Relaxed surfaces of Zr5C4N (R-3m)

Miller indices refer to the conventional cell with roughly a = 3.3 Å, c = 40.6 Å. A slab's termination, or an adsorbate's site, needn't be the most stable one. Unless it was free, the lattice is the bulk crystal's, which may come from another functional.

A (1 0 -1 10) slab with H added as an adsorbate (32 C, 1 H, 8 N and 40 Zr atoms), relaxed in RPBE with the first 40 atoms held:
81
Lattice="6.6715 0 0 0 16.6518 0 0 0 22.1411" pbc="T T F"
C 0 0.011 6.256
C 3.336 0.011 6.256
C 0 3.383 6.27
C 3.336 3.383 6.27
C 0 9.929 6.328
C 3.336 9.929 6.328
C 0 13.298 6.261
C 3.336 13.298 6.261
Zr 1.668 1.676 6.36
Zr 5.004 1.676 6.36
Zr 1.668 4.991 6.4
Zr 5.004 4.991 6.4
N 0 6.682 6.353
N 3.336 6.682 6.353
Zr 1.668 11.654 6.373
Zr 5.004 11.654 6.373
Zr 1.668 14.99 6.354
Zr 5.004 14.99 6.354
Zr 1.668 8.333 6.453
Zr 5.004 8.333 6.453
Zr 0 0.005 8.646
Zr 3.336 0.005 8.646
C 1.668 1.677 8.623
C 5.004 1.677 8.623
C 1.668 5.031 8.62
C 5.004 5.031 8.62
N 1.668 8.326 8.611
N 5.004 8.326 8.611
C 1.668 11.626 8.629
C 5.004 11.626 8.629
Zr 0 13.343 8.64
Zr 3.336 13.343 8.64
C 1.668 14.985 8.617
C 5.004 14.985 8.617
Zr 0 3.313 8.667
Zr 3.336 3.313 8.667
Zr 0 6.621 8.684
Zr 3.336 6.621 8.684
Zr 0 10.034 8.665
Zr 3.336 10.034 8.665
Zr 1.668 1.665 10.995
Zr 5.004 1.67 11.007
C 3.338 3.336 11.034
C 6.669 3.336 11.034
Zr 1.668 5 10.987
Zr 5.004 4.993 10.997
C 0 6.698 11.01
C 3.336 6.698 11.01
Zr 1.668 8.297 10.971
Zr 5.004 8.295 10.97
N 0.001 9.998 11.025
N 3.335 9.998 11.025
Zr 1.668 11.691 10.954
Zr 5.004 11.692 10.954
C 0.001 13.29 11.019
C 3.335 13.29 11.019
Zr 1.668 14.989 10.961
Zr 5.004 14.996 10.971
C 3.339 16.645 11.032
C 6.668 16.645 11.032
Zr 0 9.987 13.187
Zr 3.336 9.987 13.187
Zr 3.338 13.314 13.238
Zr 6.669 13.314 13.238
Zr 0.03 3.37 13.27
Zr 3.306 3.37 13.27
Zr 3.338 6.681 13.264
Zr 6.67 6.681 13.264
C 1.668 8.393 13.317
C 5.004 8.394 13.315
N 1.668 11.636 13.292
N 5.004 11.636 13.291
Zr 0.03 16.606 13.268
Zr 3.306 16.606 13.268
C 5.004 1.647 13.432
C 1.668 1.655 13.379
C 1.668 5.018 13.373
C 5.004 5.033 13.381
C 1.668 14.934 13.373
C 5.004 14.923 13.369
H 5.004 1.854 14.544

A (1 0 -1 10) slab with S added as an adsorbate (32 C, 8 N, 1 S and 40 Zr atoms), relaxed in RPBE with the first 40 atoms held:
81
Lattice="6.6715 0 0 0 16.6518 0 0 0 22.1411" pbc="T T F"
C 0 0.011 6.256
C 3.336 0.011 6.256
C 0 3.383 6.27
C 3.336 3.383 6.27
C 0 9.929 6.328
C 3.336 9.929 6.328
C 0 13.298 6.261
C 3.336 13.298 6.261
Zr 1.668 1.676 6.36
Zr 5.004 1.676 6.36
Zr 1.668 4.991 6.4
Zr 5.004 4.991 6.4
N 0 6.682 6.353
N 3.336 6.682 6.353
Zr 1.668 11.654 6.373
Zr 5.004 11.654 6.373
Zr 1.668 14.99 6.354
Zr 5.004 14.99 6.354
Zr 1.668 8.333 6.453
Zr 5.004 8.333 6.453
Zr 0 0.005 8.646
Zr 3.336 0.005 8.646
C 1.668 1.677 8.623
C 5.004 1.677 8.623
C 1.668 5.031 8.62
C 5.004 5.031 8.62
N 1.668 8.326 8.611
N 5.004 8.326 8.611
C 1.668 11.626 8.629
C 5.004 11.626 8.629
Zr 0 13.343 8.64
Zr 3.336 13.343 8.64
C 1.668 14.985 8.617
C 5.004 14.985 8.617
Zr 0 3.313 8.667
Zr 3.336 3.313 8.667
Zr 0 6.621 8.684
Zr 3.336 6.621 8.684
Zr 0 10.034 8.665
Zr 3.336 10.034 8.665
Zr 1.668 11.701 10.944
Zr 1.668 1.661 10.994
Zr 5.004 1.661 10.99
C 0 3.336 11.021
C 3.336 3.336 11.021
Zr 1.668 4.973 10.995
Zr 5.004 4.977 10.996
C 0 6.693 11.019
C 3.336 6.694 11.019
Zr 1.668 8.301 10.972
Zr 5.004 8.305 11.03
N 0.002 10.002 11.038
N 3.334 10.002 11.038
Zr 5.004 11.697 10.965
C 3.337 13.295 11.017
C 6.671 13.295 11.017
Zr 1.668 15.005 10.972
Zr 5.004 15.006 10.967
C 0.001 16.645 11.014
C 3.335 16.645 11.014
C 5.004 8.357 13.188
Zr 0.045 10.02 13.243
Zr 3.291 10.02 13.243
Zr 3.347 13.345 13.235
Zr 6.66 13.345 13.235
Zr 3.34 3.318 13.281
Zr 6.668 3.318 13.281
Zr 0.022 6.628 13.282
Zr 3.313 6.628 13.282
C 1.668 8.408 13.317
N 1.668 11.598 13.293
N 5.004 11.675 13.276
Zr 3.337 16.646 13.277
Zr 6.671 16.646 13.277
C 1.668 1.659 13.382
C 5.004 1.659 13.382
C 1.668 5.032 13.367
C 5.004 5.014 13.384
C 1.668 14.938 13.374
C 5.004 14.942 13.368
S 5.004 8.659 14.961

A (1 0 -1 10) slab with S added as an adsorbate (32 C, 8 N, 1 S and 40 Zr atoms), relaxed in RPBE with the first 40 atoms held:
81
Lattice="6.6715 0 0 0 16.6518 0 0 0 22.1411" pbc="T T F"
C 0 0.011 6.256
C 3.336 0.011 6.256
C 0 3.383 6.27
C 3.336 3.383 6.27
C 0 9.929 6.328
C 3.336 9.929 6.328
C 0 13.298 6.261
C 3.336 13.298 6.261
Zr 1.668 1.676 6.36
Zr 5.004 1.676 6.36
Zr 1.668 4.991 6.4
Zr 5.004 4.991 6.4
N 0 6.682 6.353
N 3.336 6.682 6.353
Zr 1.668 11.654 6.373
Zr 5.004 11.654 6.373
Zr 1.668 14.99 6.354
Zr 5.004 14.99 6.354
Zr 1.668 8.333 6.453
Zr 5.004 8.333 6.453
Zr 0 0.005 8.646
Zr 3.336 0.005 8.646
C 1.668 1.677 8.623
C 5.004 1.677 8.623
C 1.668 5.031 8.62
C 5.004 5.031 8.62
N 1.668 8.326 8.611
N 5.004 8.326 8.611
C 1.668 11.626 8.629
C 5.004 11.626 8.629
Zr 0 13.343 8.64
Zr 3.336 13.343 8.64
C 1.668 14.985 8.617
C 5.004 14.985 8.617
Zr 0 3.313 8.667
Zr 3.336 3.313 8.667
Zr 0 6.621 8.684
Zr 3.336 6.621 8.684
Zr 0 10.034 8.665
Zr 3.336 10.034 8.665
Zr 1.668 1.658 10.993
Zr 5.003 1.657 10.992
C 3.338 3.333 11.035
C 6.668 3.334 11.035
Zr 1.668 4.992 11.045
Zr 5.004 4.987 11.004
C 3.337 6.702 11.017
C 6.67 6.702 11.017
Zr 1.668 8.298 10.976
Zr 5.004 8.307 10.965
N 0 10.001 11.026
N 3.336 10.001 11.025
Zr 1.668 11.696 10.95
Zr 5.003 11.698 10.953
C 3.336 13.295 11.018
C 6.671 13.295 11.018
Zr 1.668 14.999 10.969
Zr 5.003 15.001 10.972
C 3.336 16.646 11.018
C 6.671 16.646 11.018
C 1.668 5.003 13.227
Zr 0.006 10.003 13.183
Zr 3.329 10.003 13.183
Zr 0 13.33 13.239
Zr 3.335 13.33 13.239
Zr 3.356 3.304 13.305
Zr 6.649 3.302 13.304
Zr 3.363 6.695 13.311
Zr 6.645 6.694 13.312
C 1.668 8.427 13.301
C 5.004 8.379 13.306
N 1.668 11.643 13.294
N 5.003 11.638 13.295
Zr 0.003 16.636 13.277
Zr 3.331 16.637 13.277
C 1.667 1.651 13.384
C 5.003 1.67 13.371
C 5.002 5.039 13.365
C 1.667 14.942 13.371
C 5.003 14.94 13.371
S 1.657 5.232 15.011

A (1 0 -1 10) slab (20 C, 5 N and 25 Zr atoms), relaxed in r2SCAN:
50
Lattice="3.3189 0 0 0 16.5715 0 0 0 24.4594" pbc="T T F"
C 0 0.009 7.523
C 0 3.379 7.536
C 0 13.221 7.542
Zr 1.659 1.667 7.608
N 0 6.664 7.638
C 0 9.873 7.614
Zr 1.659 11.604 7.638
Zr 1.659 14.919 7.609
Zr 1.659 4.968 7.651
Zr 1.659 8.297 7.712
C 1.659 1.676 9.844
C 1.659 5.017 9.847
C 1.659 14.913 9.849
Zr 0 0.007 9.887
Zr 0 3.299 9.909
Zr 0 6.592 9.937
N 1.659 8.286 9.855
Zr 0 9.988 9.924
C 1.659 11.564 9.888
Zr 0 13.282 9.895
Zr 1.659 1.662 12.23
C 0 3.326 12.234
Zr 1.659 4.961 12.249
C 0 6.677 12.225
Zr 1.659 8.264 12.242
N 0 9.947 12.23
Zr 1.659 11.631 12.218
C 0 13.218 12.235
Zr 1.659 14.934 12.211
C 0 16.569 12.225
Zr 0 9.907 14.535
Zr 0 13.303 14.523
Zr 0 0.024 14.55
C 1.659 1.648 14.615
Zr 0 3.316 14.573
C 1.659 4.982 14.61
Zr 0 6.613 14.565
C 1.659 8.331 14.572
N 1.659 11.609 14.605
C 1.659 14.878 14.612
Zr 1.659 11.598 16.747
Zr 1.659 8.291 16.821
C 0 10.022 16.845
N 0 13.231 16.822
Zr 1.659 14.927 16.808
Zr 1.659 1.657 16.852
C 0 3.315 16.936
Zr 1.659 4.976 16.851
C 0 6.674 16.918
C 0 16.516 16.924

A (1 0 -1 13) slab (40 C, 10 N and 50 Zr atoms), relaxed in r2SCAN:
100
Lattice="6.6378 0 0 -1.6594 18.3834 0 0 0 25.5702" pbc="T T F"
N -0.001 14.537 7.607
Zr 1.546 13.137 7.77
Zr 5.091 13.136 7.77
C 0 11.614 7.94
C 3.318 11.632 7.862
Zr 1.666 9.923 8.226
Zr 4.971 9.923 8.226
C 0 8.322 8.355
C 3.319 8.325 8.355
Zr 1.658 6.687 8.659
Zr 4.979 6.687 8.659
C 0 5.023 8.792
C 3.318 5.027 8.806
Zr 1.659 3.433 9.082
Zr 4.978 3.431 9.086
C 0.003 1.73 9.272
C 3.316 1.727 9.251
Zr 1.662 0.194 9.552
Zr 4.976 0.194 9.563
Zr -0.002 15.245 9.591
N 1.693 16.935 9.681
N 4.945 16.931 9.674
C 1.669 13.639 9.925
C 4.97 13.638 9.926
Zr 3.319 15.34 9.899
Zr 3.319 11.949 10.232
Zr -0.001 11.896 10.295
C 1.66 10.29 10.43
C 4.978 10.29 10.43
Zr 0 8.63 10.714
Zr 3.319 8.641 10.706
C 1.659 6.988 10.888
C 4.978 6.988 10.888
Zr 0 5.375 11.128
Zr 3.32 5.383 11.12
C 1.655 3.681 11.322
C 4.983 3.682 11.323
Zr 0.002 2.122 11.547
Zr 3.316 2.118 11.55
N 1.658 0.426 11.691
N 4.98 0.449 11.695
Zr 1.627 17.127 11.954
Zr 5.01 17.133 11.954
C 0 15.573 12.107
C 3.319 15.564 12.068
Zr 1.646 13.88 12.324
Zr 4.991 13.881 12.324
C 0 12.257 12.549
C 3.319 12.258 12.544
Zr 1.659 10.594 12.785
Zr 4.978 10.594 12.785
C 0 8.93 13.026
C 3.319 8.931 13.021
Zr 1.672 7.308 13.246
Zr 4.966 7.307 13.246
C 0 5.624 13.502
C 3.319 5.615 13.464
Zr 1.692 4.061 13.616
Zr 4.946 4.055 13.616
N -0.002 2.356 13.875
N 3.32 2.378 13.879
Zr 1.662 0.687 14.02
Zr 4.976 0.682 14.023
C 1.664 17.507 14.248
C 4.974 17.506 14.247
Zr 3.319 15.813 14.443
Zr -0.001 15.805 14.45
C 1.66 14.2 14.682
C 4.978 14.2 14.682
Zr 0 12.548 14.864
Zr 3.319 12.558 14.856
C 1.659 10.899 15.14
C 4.979 10.899 15.14
Zr 0 9.239 15.338
Zr 3.32 9.292 15.275
C 1.65 7.549 15.645
C 4.987 7.551 15.644
Zr 0 5.848 15.671
N 1.626 4.253 15.889
N 5.011 4.258 15.896
Zr 0.002 2.611 16.007
Zr 3.316 2.611 16.019
Zr 3.321 5.944 15.979
C 1.663 1.078 16.319
C 4.975 1.075 16.298
Zr 1.659 17.755 16.488
Zr 4.978 17.757 16.484
C 0 16.161 16.764
C 3.319 16.165 16.778
Zr 1.661 14.501 16.911
Zr 4.978 14.502 16.911
C 0 12.864 17.215
C 3.319 12.866 17.215
Zr 1.653 11.265 17.344
Zr 4.985 11.266 17.344
C 3.319 9.574 17.63
C 0 9.556 17.708
Zr 1.773 8.051 17.8
Zr 4.866 8.052 17.8
N 3.32 6.651 17.964

A (1 0 -1 13) slab (20 C, 5 N and 25 Zr atoms), relaxed in r2SCAN with the first 20 atoms held:
50
Lattice="3.3189 0 0 -1.6594 18.3834 0 0 0 25.3407" pbc="T T F"
Zr 0 8.647 10.671
C 1.659 6.989 10.896
Zr 0 5.371 11.083
C 1.659 3.666 11.351
Zr 0 2.092 11.499
N 1.659 0.429 11.728
Zr 1.659 17.149 11.957
C 0 15.575 12.105
Zr 1.659 13.87 12.373
C 0 12.252 12.561
Zr 1.659 10.594 12.785
C 0 8.936 13.01
Zr 1.659 7.319 13.197
C 0 5.613 13.465
Zr 1.659 4.039 13.613
N 0 2.376 13.842
Zr 1.659 0.713 14.072
C 1.659 17.522 14.219
Zr 0 15.817 14.487
C 1.659 14.199 14.675
N 0 14.58 7.715
Zr 1.659 13.309 7.775
C 0 11.531 7.944
Zr 1.659 9.999 8.198
C 0 8.284 8.342
Zr 1.659 6.703 8.637
C 0 5.008 8.784
Zr 1.659 3.424 9.072
C 0 1.723 9.256
Zr 1.659 0.16 9.55
Zr 0 15.254 9.665
N 1.659 16.98 9.694
C 1.659 13.621 9.995
Zr 0 11.933 10.26
C 1.659 10.291 10.429
Zr 0 12.544 14.873
C 1.659 10.898 15.147
Zr 0 9.255 15.291
Zr 0 5.868 15.706
C 1.659 7.557 15.662
N 1.659 4.278 15.879
Zr 0 2.624 16.015
C 1.659 1.088 16.334
Zr 1.659 17.771 16.494
C 0 16.154 16.782
Zr 1.659 14.508 16.924
C 0 12.842 17.219
Zr 1.659 11.281 17.342
C 0 9.508 17.669
Zr 1.659 8.09 17.776

A (1 0 -1 16) slab (24 C, 6 N and 30 Zr atoms), relaxed in r2SCAN:
60
Lattice="3.3189 0 0 0 20.4404 0 0 0 27.5087" pbc="T T F"
Zr 0 0.756 7.581
C 1.659 19.827 7.822
Zr 0 18.112 8.372
C 1.659 16.589 8.649
Zr 0 14.98 9.122
N 0 4.578 9.214
Zr 1.659 3.328 9.372
C 1.659 13.37 9.428
C 0 1.511 9.578
Zr 0 11.805 9.866
C 1.659 10.158 10.22
Zr 1.659 20.37 10.184
C 0 18.739 10.505
Zr 0 8.647 10.665
N 1.659 7.076 10.964
Zr 1.659 17.144 10.979
Zr 0 5.407 11.094
C 0 15.523 11.304
C 1.659 3.769 11.561
Zr 1.659 13.956 11.702
Zr 0 2.115 12.021
C 0 12.289 12.071
C 1.659 0.513 12.386
Zr 1.659 10.767 12.449
N 0 9.116 12.766
Zr 0 19.315 12.831
Zr 1.659 7.446 13.188
C 1.659 17.69 13.237
C 0 5.928 13.508
Zr 0 16.084 13.647
Zr 1.659 4.282 13.862
C 1.659 14.438 14.001
C 0 2.676 14.272
Zr 0 12.919 14.32
Zr 1.659 1.051 14.677
N 1.659 11.25 14.742
Zr 0 9.599 15.06
C 0 19.853 15.122
C 1.659 8.077 15.437
Zr 1.659 18.25 15.487
Zr 0 6.41 15.807
C 0 16.597 15.948
C 1.659 4.843 16.205
Zr 1.659 14.959 16.415
Zr 0 3.222 16.53
N 0 13.29 16.544
Zr 1.659 11.719 16.844
C 1.659 1.627 17.004
C 0 10.208 17.289
Zr 0 20.436 17.325
Zr 1.659 8.561 17.643
C 1.659 18.855 17.931
C 0 6.996 18.081
Zr 0 17.038 18.137
N 1.659 15.787 18.295
Zr 1.659 5.385 18.387
C 0 3.777 18.859
Zr 1.659 2.254 19.137
C 0 0.539 19.687
Zr 1.659 19.61 19.928

A (10-17) slab (32 C, 8 N and 40 Zr atoms), relaxed in r2SCAN:
80
Lattice="6.6378 0 0 -1.6594 15.0931 0 0 0 25.2996" pbc="T T F"
N 1.66 3.525 7.675
Zr 0.108 4.838 7.943
Zr 3.211 4.838 7.942
C 4.979 6.342 8.049
C 1.66 6.367 8.153
Zr -0.004 8.034 8.423
Zr 3.323 8.035 8.423
C 1.66 9.618 8.558
C 4.978 9.605 8.59
Zr 0.003 11.246 8.89
Zr 3.316 11.25 8.888
C 4.982 12.883 9.044
C 1.657 12.881 9.051
Zr 0 14.465 9.351
Zr 3.319 14.485 9.365
C -0.02 1.068 9.533
C 3.339 1.069 9.532
Zr 1.66 2.6 9.629
Zr 4.978 2.592 9.852
N 0.001 4.397 10.047
N 3.319 4.397 10.047
Zr 4.978 6.025 10.383
Zr 1.66 6.051 10.447
C -0.005 7.606 10.637
C 3.324 7.606 10.637
Zr 1.66 9.287 10.921
Zr 4.978 9.285 10.911
C 0 10.896 11.12
C 3.319 10.897 11.119
Zr 1.66 12.532 11.386
Zr 4.978 12.534 11.383
C 0 14.184 11.586
C 3.32 14.176 11.594
Zr 0.011 0.697 11.852
Zr 3.308 0.697 11.853
C 1.66 2.411 12.068
C 4.978 2.391 12.058
Zr 0.019 3.951 12.337
Zr 3.3 3.952 12.337
N 4.978 5.638 12.632
N 1.66 5.624 12.668
Zr -0.019 7.31 12.962
Zr 3.338 7.31 12.963
C 1.66 8.87 13.242
C 4.978 8.851 13.232
Zr -0.011 10.565 13.447
Zr 3.329 10.564 13.447
C 1.659 12.179 13.706
C 4.979 12.171 13.714
Zr 0 13.82 13.916
Zr 3.318 13.823 13.913
C 0 0.366 14.179
C 3.319 0.365 14.181
Zr 1.66 1.976 14.389
Zr 4.978 1.975 14.379
C 0.005 3.655 14.663
C 3.314 3.655 14.662
Zr 1.659 5.236 14.917
Zr 4.978 5.211 14.852
N -0.001 6.864 15.253
N 3.319 6.864 15.252
Zr 1.659 8.669 15.447
Zr 4.978 8.662 15.67
C 0.02 10.194 15.767
C 3.298 10.193 15.768
Zr 1.659 11.87 15.934
Zr 4.978 11.89 15.949
C 3.321 13.473 16.248
C -0.003 13.472 16.256
Zr 3.322 0.012 16.411
Zr 6.635 0.015 16.41
C 4.977 1.644 16.741
C 1.659 1.656 16.709
Zr 0.004 3.227 16.877
Zr 3.315 3.226 16.876
C 4.978 4.894 17.147
C 1.659 4.92 17.251
Zr -0.108 6.424 17.357
Zr 3.427 6.423 17.357
N 4.978 7.736 17.625
